Relaxed structures from a DFT study of gaseous PtBr(CO)2; name: bromodicarbonylplatinum

They can include metastable forms and fragments. An ion may have rearranged or come apart. Learned potentials proposed many of the starting structures.

The neutral form of PtBr(CO)2 (1 Br, 2 C, 2 O and 1 Pt atoms, doublet), relaxed in ωB97X-D3(BJ):
6
pbc="F F F"
Pt 0.492 -0.215 -0.511
Br 1.463 -2.11 -1.6
C 0.291 1.661 -0.205
O 0.125 2.758 0.021
C -0.801 -0.888 0.765
O -1.57 -1.205 1.529

The cation of PtBr(CO)2 (1 Br, 2 C, 2 O and 1 Pt atoms, charge +1, singlet), relaxed in ωB97X-D3(BJ):
6
pbc="F F F"
Pt 0.595 -0.183 -0.571
Br 1.294 -2.267 -1.292
C 0.214 1.713 -0.156
O 0 2.784 0.077
C -0.671 -0.821 0.615
O -1.432 -1.225 1.327

The anion of PtBr(CO)2 (1 Br, 2 C, 2 O and 1 Pt atoms, charge -1, singlet), relaxed in ωB97X-D3(BJ):
6
pbc="F F F"
Pt 0.179 -0.181 -0.19
Br 1.633 -1.657 -1.717
C 0.438 1.669 -0.371
O 0.488 2.821 -0.37
C -0.988 -1.111 0.948
O -1.751 -1.54 1.7
